Relaxed structures from a DFT study of these cases:
- an O vacancy with added 2 H near the interface of monoclinic HfO2(001) on amorphous SiO2
- an O vacancy near the interface of monoclinic HfO2(001) on amorphous SiO2

They can include metastable forms and reference structures, such as a clean host or a free molecule. Learned potentials proposed many of the starting structures, and made any amorphous part.

A periodic cell (H2Hf50O177Si39, charge +4), relaxed in r2SCAN:
268
Lattice="11.4649 0 0 0.1224 11.5557 0 0 0 26.6217" pbc="T T T"
O 0.528 4.079 0.015
O 10.471 1.843 0.062
O 2.889 8.639 0.059
O 7.94 8.866 0.109
O 3.428 11.313 0.077
O 1.191 6.734 0.194
O 6.091 4.154 0.271
O 2.769 2.286 0.491
O 0.594 9.309 0.469
O 7.435 0.265 0.602
O 9.659 5.285 0.557
Hf 5.668 11.398 0.613
O 5.498 7.001 0.72
Hf 3.583 6.784 0.863
Hf 10.001 9.024 0.927
Hf 0.767 2.241 1.16
Hf 7.718 4.516 1.173
Hf 9.113 0.8 1.345
Hf 4.682 3.187 1.333
Hf 0.138 5.588 1.536
Hf 2.394 10.094 1.503
Hf 6.831 8.011 1.647
O 3.59 4.921 1.745
O 1.174 0.312 1.756
O 8.273 2.709 1.778
O 5.835 9.736 1.88
O 10.644 7.37 1.999
O 5.462 1.471 2.366
O 7.752 6.175 2.449
O 10.118 10.712 2.387
O 0.912 3.776 2.513
O 3.279 8.358 2.553
O 10.803 1.763 2.707
O 8.613 8.684 2.715
O 6.281 4.056 2.791
O 1.638 6.275 2.849
O 3.829 10.972 2.779
O 3.515 2.851 3.211
O 10.333 5.124 3.231
O 1.222 9.731 3.245
O 8.123 0.57 3.264
O 5.878 7.583 3.482
Hf 7.111 2.3 3.608
Hf 2.625 4.629 3.644
Hf 0.32 11.553 3.587
Hf 9.502 6.971 3.656
Hf 4.821 9.35 3.706
Hf 3.967 1.058 3.985
Hf 8.652 10.321 4.047
Hf 10.867 3.36 4.082
Hf 6.318 5.699 4.123
Hf 1.769 7.943 4.083
O 1.923 0.788 4.403
O 8.853 3.032 4.481
O 4.32 5.387 4.495
O 6.645 10.033 4.46
O 11.221 7.564 4.575
O 5.85 1.311 5.036
O 10.531 10.542 5.037
O 1.296 3.643 5.089
O 8.216 5.926 5.118
O 3.641 8.244 5.162
O 11.126 1.468 5.319
O 6.58 3.776 5.353
O 2.061 6.085 5.435
O 8.931 8.394 5.367
O 4.359 10.727 5.35
O 3.575 2.076 5.903
O 10.497 4.4 5.942
O 1.361 9.016 5.902
O 8.272 11.308 5.937
O 5.97 6.602 6.058
Hf 1.576 1.73 6.215
Hf 8.494 4.027 6.239
Hf 3.943 6.367 6.342
Hf 10.85 8.688 6.265
Hf 6.272 10.971 6.256
Hf 9.895 0.44 6.665
Hf 5.303 2.754 6.661
Hf 0.769 5.073 6.706
Hf 7.716 7.369 6.727
Hf 3.105 9.672 6.704
O 2.131 11.468 7.049
O 8.957 2.236 7.145
O 6.717 9.117 7.116
O 4.376 4.553 7.2
O 11.358 6.901 7.229
O 10.871 10.316 7.645
O 6.184 1.069 7.673
O 1.638 3.389 7.71
O 8.641 5.651 7.787
O 4.01 7.973 7.781
O 7.011 3.615 7.924
O 0.08 1.335 7.951
O 9.362 8.21 8.035
O 4.787 10.521 7.954
O 2.439 5.935 8.07
O 2.004 9.324 8.506
O 8.83 0.104 8.558
O 4.283 2.463 8.575
O 11.118 4.728 8.633
O 6.63 6.979 8.698
Hf 1.071 11.144 8.846
Hf 7.851 1.841 8.869
Hf 3.165 4.141 8.876
Hf 5.677 8.798 8.914
Hf 10.365 6.581 8.954
Hf 7.207 5.17 9.196
Hf 4.684 0.59 9.28
Hf 9.393 9.867 9.319
Hf 0.066 2.889 9.372
Hf 2.528 7.612 9.387
O 2.687 0.257 9.684
O 7.417 9.485 9.727
O 9.532 2.539 9.889
O 0.601 7.133 9.899
O 5.212 4.91 10.012
O 11.272 10.111 10.21
O 6.576 0.739 10.29
O 1.909 3.156 10.321
H 5.43 4.019 10.338
O 4.444 7.602 10.447
O 0.395 0.999 10.546
O 7.194 3.264 10.516
O 5.137 10.141 10.542
O 2.799 5.493 10.696
O 8.528 5.529 10.724
O 9.81 7.857 10.763
O 4.298 1.642 11.067
O 2.172 8.844 11.115
O 8.963 10.831 11.193
O 11.127 3.943 11.29
Hf 2.28 1.188 11.526
Hf 7.077 10.299 11.622
Hf 9.11 3.586 11.654
Hf 4.379 5.938 11.739
Hf 0.243 8.307 11.69
Hf 6.117 2.046 11.836
Hf 10.741 11.508 11.854
Hf 3.883 9.471 11.983
Hf 1.448 4.51 12.095
O 7.384 8.408 12.24
Hf 8.753 7.005 12.279
O 3.076 11.151 12.37
O 4.987 3.882 12.484
O 1.423 6.851 12.596
O 11.002 9.797 12.715
O 9.625 1.671 12.779
O 2.537 2.862 12.848
O 7.252 0.585 12.902
O 0.715 0.615 13.116
O 7.581 3.021 13.068
O 9.3 5.003 13.145
O 3.929 7.643 13.059
O 5.514 10.446 13.128
O 10.507 7.095 13.325
O 3.168 5.364 13.352
O 4.808 1.558 13.589
Si 4.004 3.06 13.556
Si 8.253 1.65 13.687
O 0.425 4.731 13.742
Si 2.608 6.866 13.702
Si 10.567 5.561 14.06
Si 5.069 0.007 14.287
O 1.593 9.791 14.285
O 8.063 6.834 14.536
Si 0.861 11.284 14.475
H 7.754 5.942 14.747
O 10.793 11.06 15.015
O 3.898 3.48 15.058
O 3.942 10.993 15.081
O 2.212 7.391 15.158
O 8.228 1.659 15.296
O 6.168 0.249 15.416
O 8.983 9.106 15.425
O 10.3 5.36 15.628
Si 1.581 8.827 15.62
O 1.56 0.422 15.693
Si 8.288 7.743 15.948
O 11.499 8.715 16.037
Si 10.323 9.843 16
Si 6.906 1.398 16.284
Si 2.936 11.147 16.337
O 6.033 2.771 16.392
Si 4.628 3.603 16.5
O 6.812 7.864 16.505
O 4.799 5.194 16.715
O 2.453 9.63 16.723
O 9.163 7.017 17.091
Si 10.321 5.873 17.186
O 3.578 3.01 17.548
O 0.297 6.498 17.525
O 10.052 10.406 17.456
O 3.478 0.38 17.552
O 7.199 0.82 17.748
O 4.607 7.724 17.692
Si 6.096 8.361 17.876
O 6.361 9.94 17.869
Si 4.288 6.143 17.95
O 2.724 5.951 18.202
O 10.023 4.761 18.334
Si 3.116 1.727 18.41
O 1.536 1.719 18.694
Si 1.293 6.357 18.806
Si 7.036 11.113 18.773
Si 10.05 10.629 19.064
O 5.16 5.627 19.2
O 6.702 7.752 19.251
O 10.773 0.398 19.39
O 8.47 10.738 19.439
O 1.383 7.753 19.583
O 4.006 1.753 19.732
Si 0.41 1.483 19.849
Si 10.762 4.41 19.786
O 0.707 5.208 19.772
O 10.784 9.392 19.807
O 5.914 11.363 19.891
O 11.05 2.851 19.998
Si 6.238 6.44 20.088
O 7.507 5.512 20.382
Si 0.749 8.945 20.45
O 1.833 10.158 20.44
Si 4.827 0.788 20.732
O 9.884 4.871 21.059
O 1.186 1.017 21.209
O 5.886 1.684 21.541
O 5.488 6.805 21.483
O 3.677 0.011 21.597
Si 8.395 5.01 21.639
Si 2.197 11.252 21.597
O 5.266 4.175 21.951
O 0.525 8.499 21.997
O 7.792 3.579 22.172
Si 6.288 2.989 22.376
Si 5.045 5.668 22.544
O 8.326 6.146 22.816
O 3.538 5.782 23.049
O 1.695 10.607 23.023
Si 0.734 9.318 23.375
O 6.068 2.495 23.917
O 5.97 5.786 23.874
O 10.768 9.772 23.962
Si 7.358 6.55 24.061
O 10.119 0.681 24.29
O 1.664 4.733 24.325
O 7.097 8.119 24.295
O 11.239 2.972 24.37
Si 3.195 5.157 24.505
O 8.265 10.396 24.479
O 3.527 1.396 24.558
O 1.334 8.37 24.551
O 10.64 5.469 24.748
Si 9.796 10.751 24.77
Si 4.791 2.417 24.871
O 4.074 3.855 24.931
Si 0.302 4.355 25.02
Si 11.076 1.603 25.156
Si 7.267 9.397 25.273
O 8.073 5.984 25.43
O 1.108 1.072 25.665
O 3.464 6.212 25.654
O 5.927 10.177 25.698
Si 9.652 6.184 25.792
Si 2.746 1.079 25.941
O 10.114 7.695 26.011
Si 1.389 8.208 26.145
O 5.191 1.809 26.354
O 9.958 10.775 26.402

A periodic cell (H2Hf50O177Si39, charge +4), relaxed in r2SCAN:
268
Lattice="11.4649 0 0 0.1224 11.5557 0 0 0 26.6217" pbc="T T T"
O 0.527 4.081 0.013
O 10.463 1.851 0.063
O 2.89 8.638 0.068
O 7.93 8.859 0.112
O 3.42 11.313 0.08
O 1.191 6.736 0.188
O 6.083 4.15 0.284
O 2.764 2.284 0.493
O 0.592 9.309 0.471
O 7.43 0.261 0.61
O 9.65 5.288 0.553
Hf 5.663 11.394 0.604
O 5.492 6.987 0.747
Hf 3.573 6.775 0.858
Hf 9.995 9.025 0.92
Hf 0.76 2.239 1.157
Hf 7.711 4.519 1.179
Hf 9.109 0.803 1.344
Hf 4.668 3.181 1.329
Hf 0.133 5.586 1.524
Hf 2.391 10.095 1.506
O 3.576 4.912 1.746
Hf 6.826 8.011 1.655
O 1.168 0.313 1.761
O 8.263 2.711 1.782
O 5.82 9.731 1.881
O 10.643 7.37 1.994
O 5.454 1.475 2.37
O 10.113 10.716 2.389
O 0.903 3.776 2.512
O 7.746 6.175 2.457
O 3.275 8.359 2.56
O 10.796 1.766 2.708
O 8.612 8.686 2.712
O 6.276 4.064 2.809
O 1.633 6.275 2.838
O 3.821 10.973 2.789
O 3.505 2.849 3.216
O 10.326 5.121 3.225
O 8.12 0.576 3.268
O 1.215 9.732 3.25
O 5.884 7.583 3.513
Hf 0.192 0.001 3.591
Hf 7.101 2.299 3.61
Hf 2.604 4.62 3.64
Hf 9.5 6.966 3.639
Hf 4.816 9.349 3.71
Hf 3.961 1.059 3.991
Hf 8.655 10.327 4.042
Hf 10.855 3.357 4.085
Hf 6.307 5.692 4.142
Hf 1.756 7.941 4.072
O 1.918 0.79 4.409
O 8.837 3.041 4.485
O 4.303 5.387 4.504
O 6.644 10.037 4.455
O 11.214 7.559 4.573
O 5.843 1.314 5.043
O 10.533 10.538 5.04
O 1.274 3.639 5.093
O 8.206 5.939 5.121
O 3.627 8.235 5.164
O 11.116 1.463 5.318
O 6.57 3.787 5.381
O 2.02 6.078 5.425
O 8.936 8.404 5.355
O 4.357 10.718 5.358
O 3.567 2.086 5.915
O 10.473 4.4 5.947
O 1.359 8.994 5.909
O 8.27 11.294 5.938
O 5.955 6.588 6.13
Hf 1.562 1.731 6.22
Hf 8.486 4.01 6.258
Hf 3.878 6.368 6.319
Hf 10.862 8.666 6.279
Hf 6.275 10.964 6.256
Hf 9.901 0.412 6.671
Hf 5.292 2.754 6.677
Hf 0.727 5.085 6.73
Hf 7.763 7.393 6.683
Hf 3.093 9.671 6.708
O 2.117 11.457 7.039
O 8.954 2.208 7.134
O 6.688 9.097 7.12
O 4.396 4.588 7.23
O 11.303 6.892 7.257
O 6.17 1.06 7.675
O 1.624 3.397 7.712
O 10.871 10.278 7.656
O 8.576 5.661 7.807
O 4.018 7.953 7.791
O 0.077 1.321 7.946
O 7.035 3.568 7.953
H 5.826 6.574 7.996
O 9.304 8.179 8.047
O 4.765 10.532 7.962
O 2.41 5.944 8.055
O 2.015 9.321 8.514
O 8.838 0.064 8.558
O 4.286 2.493 8.581
O 11.089 4.721 8.651
O 6.466 6.887 8.674
Hf 7.876 1.786 8.883
Hf 3.144 4.157 8.877
Hf 5.615 8.897 8.941
Hf 1.065 11.142 8.86
Hf 10.305 6.564 9.037
Hf 4.673 0.625 9.297
Hf 7.266 5.028 9.282
Hf 0.067 2.882 9.382
Hf 2.506 7.611 9.415
Hf 9.396 9.818 9.353
O 2.68 0.28 9.672
O 7.385 9.47 9.694
O 9.536 2.525 9.886
O 0.585 7.105 9.909
O 5.277 4.944 10.065
O 11.275 10.118 10.215
O 6.58 0.749 10.29
O 1.924 3.159 10.309
H 5.364 4.055 10.448
O 0.391 0.997 10.543
O 7.227 3.263 10.538
O 4.436 7.654 10.461
O 5.109 10.194 10.54
O 2.852 5.493 10.681
O 8.645 5.507 10.672
O 9.789 7.891 10.768
O 4.304 1.652 11.068
O 2.15 8.839 11.126
O 8.95 10.812 11.189
O 11.163 3.889 11.3
Hf 2.268 1.201 11.533
Hf 7.059 10.286 11.625
Hf 9.156 3.568 11.695
Hf 0.203 8.27 11.714
Hf 4.404 5.972 11.773
Hf 6.13 2.037 11.861
Hf 10.736 11.491 11.863
Hf 3.863 9.473 11.992
Hf 1.469 4.522 12.098
O 7.291 8.389 12.129
O 3.074 11.163 12.355
O 5 3.878 12.483
O 1.467 6.807 12.549
Hf 8.698 7.014 12.463
O 10.98 9.784 12.72
O 9.632 1.653 12.791
O 2.551 2.869 12.841
O 7.259 0.571 12.908
O 0.723 0.619 13.098
O 7.595 3.002 13.074
O 9.35 4.977 13.146
O 3.922 7.658 13.078
O 5.507 10.445 13.12
O 10.594 7.068 13.272
O 3.204 5.367 13.365
O 4.815 1.549 13.586
Si 4.015 3.057 13.561
Si 8.259 1.632 13.706
O 0.453 4.716 13.735
Si 2.604 6.86 13.705
Si 10.599 5.557 14.071
O 1.583 9.802 14.269
Si 5.191 11.551 14.292
O 8.192 7.029 14.373
Si 0.863 11.302 14.471
O 10.79 11.106 14.993
O 3.896 3.457 15.063
O 2.152 7.388 15.139
O 3.939 10.966 15.069
O 8.227 1.638 15.311
O 6.164 0.235 15.418
O 8.919 9.255 15.538
O 10.395 5.379 15.639
Si 1.537 8.833 15.604
O 1.577 0.43 15.681
Si 8.281 7.766 15.814
O 11.453 8.752 16
Si 10.307 9.92 16.025
Si 6.902 1.377 16.298
Si 2.934 11.127 16.329
O 6.018 2.738 16.412
O 6.799 7.843 16.407
Si 4.62 3.58 16.511
O 4.778 5.167 16.719
O 2.425 9.619 16.708
O 9.152 7.058 16.999
Si 10.313 5.945 17.175
O 3.489 0.347 17.542
O 3.557 2.979 17.545
O 10.201 10.548 17.479
O 0.269 6.604 17.561
O 4.62 7.704 17.661
O 7.2 0.786 17.755
Si 6.129 8.311 17.801
Si 4.271 6.136 17.935
O 6.379 9.897 17.856
O 2.7 5.97 18.168
O 10.032 4.824 18.33
Si 3.121 1.689 18.408
O 1.546 1.652 18.713
Si 1.296 6.417 18.806
Si 7.049 11.063 18.763
Si 10.086 10.659 19.089
O 5.119 5.612 19.203
O 6.729 7.686 19.18
O 8.491 10.694 19.414
O 10.747 0.431 19.541
O 1.458 7.801 19.599
O 4.035 1.717 19.714
Si 10.776 4.459 19.77
O 0.703 5.285 19.788
O 10.822 9.401 19.798
Si 0.428 1.509 19.893
O 5.938 11.318 19.897
O 11.11 2.906 19.973
Si 6.236 6.413 20.052
O 7.489 5.467 20.368
Si 0.787 8.982 20.451
O 1.846 10.217 20.458
Si 4.859 0.766 20.723
O 9.883 4.873 21.054
O 1.227 1.077 21.258
O 5.923 1.676 21.516
O 5.506 6.795 21.46
O 3.708 0.025 21.622
Si 8.393 5.002 21.625
Si 2.222 11.295 21.623
O 5.266 4.16 21.947
O 0.554 8.531 21.999
O 7.799 3.578 22.19
Si 6.297 2.979 22.365
Si 5.052 5.662 22.52
O 8.323 6.151 22.796
O 3.547 5.777 23.038
O 1.714 10.639 23.047
Si 0.754 9.344 23.377
O 6.058 2.474 23.904
O 5.968 5.783 23.859
Si 7.356 6.546 24.04
O 10.784 9.787 23.971
O 10.104 0.691 24.296
O 1.671 4.74 24.328
O 7.093 8.115 24.291
O 11.243 2.977 24.368
Si 3.207 5.158 24.495
O 8.268 10.387 24.482
O 3.515 1.394 24.559
O 1.345 8.385 24.553
O 10.645 5.473 24.749
Si 9.796 10.755 24.769
Si 4.785 2.41 24.861
O 4.077 3.851 24.933
Si 0.308 4.36 25.015
Si 11.069 1.61 25.155
Si 7.265 9.389 25.269
O 8.071 5.981 25.413
O 3.475 6.211 25.65
O 1.098 1.075 25.675
O 5.927 10.174 25.696
Si 9.645 6.184 25.783
Si 2.738 1.078 25.94
O 10.107 7.696 26.01
Si 1.391 8.213 26.143
O 5.185 1.803 26.35
O 9.953 10.779 26.406

A periodic cell (H2Hf50O177Si39, charge +4), relaxed in r2SCAN:
268
Lattice="11.4649 0 0 0.1224 11.5557 0 0 0 26.6217" pbc="T T T"
O 0.521 4.097 0.015
O 10.461 1.862 0.064
O 2.885 8.658 0.056
O 7.929 8.868 0.096
O 3.42 11.334 0.072
O 1.195 6.747 0.201
O 6.091 4.168 0.289
O 2.762 2.307 0.488
O 9.641 5.305 0.544
O 0.588 9.323 0.474
O 7.429 0.279 0.605
Hf 5.663 11.407 0.593
O 5.496 7.011 0.711
Hf 3.579 6.797 0.844
Hf 9.99 9.04 0.918
Hf 0.758 2.26 1.16
Hf 7.716 4.531 1.189
Hf 9.108 0.817 1.345
Hf 4.67 3.198 1.331
Hf 0.124 5.603 1.529
Hf 2.387 10.115 1.497
Hf 6.821 8.024 1.64
O 3.586 4.942 1.747
O 1.168 0.336 1.759
O 8.27 2.727 1.79
O 5.819 9.747 1.867
O 10.635 7.385 1.996
O 5.453 1.495 2.37
O 10.112 10.731 2.385
O 0.895 3.797 2.515
O 7.742 6.193 2.459
O 3.266 8.378 2.543
O 10.793 1.785 2.712
O 8.605 8.703 2.704
O 6.278 4.074 2.817
O 1.623 6.29 2.84
O 3.819 10.995 2.777
O 3.489 2.865 3.196
O 10.312 5.139 3.226
O 1.214 9.756 3.243
O 8.118 0.592 3.264
O 5.86 7.593 3.479
Hf 0.195 0.025 3.591
Hf 7.112 2.32 3.619
Hf 2.601 4.641 3.635
Hf 9.491 6.987 3.645
Hf 4.812 9.37 3.694
Hf 3.963 1.084 3.981
Hf 8.653 10.341 4.036
Hf 10.843 3.38 4.094
Hf 6.306 5.716 4.14
Hf 1.748 7.963 4.061
O 1.922 0.813 4.412
O 6.639 10.057 4.442
O 8.834 3.063 4.505
O 4.303 5.378 4.513
O 11.206 7.582 4.568
O 5.844 1.341 5.04
O 10.528 10.56 5.032
O 1.27 3.666 5.098
O 8.205 5.953 5.132
O 3.618 8.261 5.141
O 11.123 1.487 5.318
O 4.355 10.747 5.339
O 6.577 3.817 5.402
O 2.024 6.103 5.414
O 8.92 8.417 5.355
O 3.574 2.143 5.895
O 1.348 9.025 5.894
O 8.27 11.326 5.925
O 10.473 4.425 5.958
O 5.944 6.648 6.07
Hf 1.573 1.774 6.22
Hf 6.276 10.999 6.237
Hf 8.484 4.05 6.292
Hf 3.885 6.397 6.303
Hf 10.843 8.688 6.269
Hf 9.902 0.44 6.658
Hf 5.302 2.78 6.682
Hf 0.744 5.106 6.733
Hf 7.726 7.39 6.697
Hf 3.081 9.706 6.676
O 2.132 11.503 7.042
O 8.96 2.235 7.14
O 6.688 9.139 7.109
O 11.297 6.912 7.247
O 4.467 4.653 7.285
O 10.877 10.311 7.639
O 6.179 1.085 7.667
O 1.66 3.437 7.734
O 4.005 7.998 7.756
O 0.09 1.363 7.939
O 8.529 5.688 7.851
O 4.753 10.58 7.939
O 7.026 3.574 7.987
O 2.42 5.971 8.025
O 9.305 8.213 8.028
H 5.666 6.582 8.224
O 8.84 0.078 8.546
O 1.989 9.366 8.476
O 4.261 2.492 8.557
O 11.085 4.744 8.64
O 6.451 6.936 8.676
Hf 1.058 11.183 8.844
Hf 7.901 1.811 8.884
Hf 3.218 4.206 8.906
Hf 5.607 8.952 8.899
Hf 10.264 6.576 8.999
Hf 4.678 0.651 9.281
Hf 9.389 9.838 9.333
Hf 0.106 2.925 9.378
Hf 7.139 4.995 9.38
Hf 2.444 7.655 9.355
O 2.692 0.276 9.697
O 7.381 9.473 9.682
O 9.589 2.523 9.884
O 0.551 7.146 9.88
O 5.303 5.024 10.199
O 11.256 10.154 10.196
O 6.582 0.734 10.257
O 1.965 3.19 10.336
O 4.371 7.775 10.387
O 0.401 1.023 10.534
O 5.115 10.237 10.53
O 7.294 3.195 10.565
O 2.809 5.582 10.601
O 8.562 5.488 10.751
O 9.771 7.877 10.758
O 4.321 1.702 11.087
O 2.104 8.887 11.098
O 8.935 10.807 11.187
O 11.193 3.939 11.291
Hf 2.262 1.222 11.517
Hf 4.41 6.132 11.578
Hf 7.057 10.237 11.615
Hf 9.196 3.561 11.691
Hf 0.189 8.263 11.705
Hf 6.153 1.99 11.811
Hf 10.727 11.493 11.837
Hf 3.815 9.535 11.953
Hf 1.527 4.565 12.088
O 7.275 8.333 12.096
Hf 8.697 6.972 12.435
O 3.097 11.23 12.412
O 1.494 6.825 12.529
O 10.971 9.791 12.704
O 9.611 1.659 12.791
O 2.606 2.872 12.838
O 7.253 0.564 12.896
O 5.146 3.755 12.86
O 3.933 7.765 13.041
O 0.71 0.613 13.077
O 7.564 3.007 13.107
O 5.526 10.375 13.113
O 9.391 4.93 13.174
O 10.605 7.042 13.242
O 3.303 5.418 13.256
H 5.925 3.938 13.431
O 4.771 1.407 13.663
Si 8.241 1.628 13.709
Si 3.959 2.849 13.722
O 0.515 4.723 13.729
Si 2.673 6.886 13.653
Si 10.643 5.543 14.062
O 1.6 9.769 14.235
Si 5.21 11.416 14.329
O 8.188 6.99 14.355
Si 0.891 11.274 14.437
O 10.84 11.079 15.015
O 2.206 7.365 15.106
O 4.003 10.774 15.132
O 3.739 3.334 15.18
O 8.209 1.616 15.316
O 6.205 0.14 15.425
O 8.93 9.229 15.513
O 1.67 0.417 15.595
O 10.45 5.378 15.633
Si 1.539 8.787 15.565
Si 8.284 7.739 15.788
O 11.445 8.668 15.915
Si 10.331 9.865 16.001
Si 6.888 1.318 16.299
Si 2.946 11.065 16.323
O 5.965 2.668 16.364
O 6.803 7.842 16.381
Si 4.577 3.517 16.569
O 4.759 5.11 16.696
O 2.346 9.597 16.718
O 9.142 7.023 16.979
Si 10.323 5.932 17.169
O 3.495 0.318 17.521
O 10.249 10.458 17.472
O 0.257 6.617 17.592
O 4.617 7.667 17.618
O 3.578 2.957 17.674
O 7.172 0.764 17.772
Si 6.12 8.288 17.775
Si 4.264 6.103 17.908
O 6.343 9.878 17.856
O 2.693 5.945 18.148
O 10.045 4.792 18.307
Si 3.111 1.618 18.442
O 1.53 1.577 18.705
Si 1.299 6.388 18.815
Si 7.042 11.022 18.771
O 6.722 7.658 19.149
Si 10.097 10.595 19.078
O 5.121 5.58 19.168
O 8.497 10.633 19.375
O 10.735 0.378 19.541
O 1.48 7.751 19.638
O 4.005 1.608 19.756
Si 10.778 4.416 19.752
O 0.713 5.231 19.773
O 10.831 9.348 19.804
Si 0.417 1.457 19.892
O 5.964 11.268 19.941
O 11.105 2.86 19.956
Si 6.232 6.385 20.023
O 7.487 5.443 20.342
Si 0.794 8.939 20.469
O 1.853 10.176 20.474
Si 4.865 0.699 20.767
O 9.88 4.841 21.028
O 1.23 1.037 21.253
O 5.495 6.773 21.425
O 5.912 1.65 21.534
Si 8.391 4.985 21.603
Si 2.224 11.257 21.639
O 3.839 11.515 21.671
O 5.263 4.146 21.941
O 0.543 8.504 22.016
O 7.794 3.564 22.173
Si 6.293 2.966 22.363
Si 5.05 5.653 22.504
O 8.322 6.147 22.76
O 3.547 5.774 23.026
O 1.698 10.618 23.06
Si 0.734 9.328 23.388
O 5.974 5.797 23.834
O 6.064 2.48 23.908
Si 7.365 6.559 24.01
O 10.765 9.784 23.969
O 10.111 0.698 24.291
O 1.679 4.726 24.327
O 7.103 8.13 24.263
O 11.227 2.993 24.371
Si 3.208 5.167 24.489
O 8.26 10.41 24.475
O 3.515 1.418 24.556
O 1.323 8.371 24.561
O 10.66 5.497 24.745
Si 9.79 10.766 24.767
Si 4.79 2.427 24.864
O 4.094 3.873 24.934
Si 0.308 4.371 25.015
Si 11.066 1.622 25.155
Si 7.263 9.399 25.254
O 8.081 5.998 25.38
O 3.465 6.23 25.635
O 1.098 1.094 25.669
O 5.924 10.183 25.685
Si 9.647 6.201 25.773
Si 2.736 1.101 25.937
O 10.112 7.71 26.011
Si 1.383 8.222 26.151
O 5.186 1.821 26.351
O 9.948 10.791 26.402
